Relaxed crystal structures

Ca2CdF6 (Immm), relaxed in r2SCAN:
{"group": "Immm", "cell": {"a": 3.833, "b": 11.512, "c": 5.424}, "sites": [["Cd", "2a", 0, 0, 0], ["Ca", "4g", 0, 0.3336, 0], ["F", "4j", 0.5, 0, 0.249], ["F", "8l", 0, 0.1661, 0.2493]]}

Li2SiF6 (P42/mnm), relaxed in r2SCAN:
{"group": "P4_2/mnm", "cell": {"a": 4.467, "c": 8.532}, "sites": [["Li", "4e", 0, 0, 0.3384], ["Si", "2a", 0, 0, 0], ["F", "4f", 0.2689, 0.2689, 0], ["F", "8j", 0.3149, 0.3149, 0.3563]]}

Sr2ZnF6 (P21/c), relaxed in PBEsol:
{"group": "P2_1/c", "cell": {"a": 8.433, "b": 5.673, "c": 5.587, "beta": 107.09}, "sites": [["Zn", "2a", 0, 0, 0], ["Sr", "4e", 0.6804, 1.0048, 0.3195], ["F", "4e", 0.9039, 0.293, 0.1765], ["F", "4e", 0.2169, 0.1206, 0.0425], ["F", "4e", 0.512, 0.2442, 0.4987]]}

Ba2ZnF6 (Cmce), relaxed in PBEsol:
{"group": "Cmce", "cell": {"a": 16.106, "b": 5.759, "c": 5.759}, "sites": [["Ba", "8d", 0.3485, 0, 0], ["Zn", "4a", 0, 0, 0], ["F", "8d", 0.1199, 0, 0], ["F", "8e", 0.25, 0.2481, 0.25], ["F", "8f", 0, 0.1897, 0.6897]]}
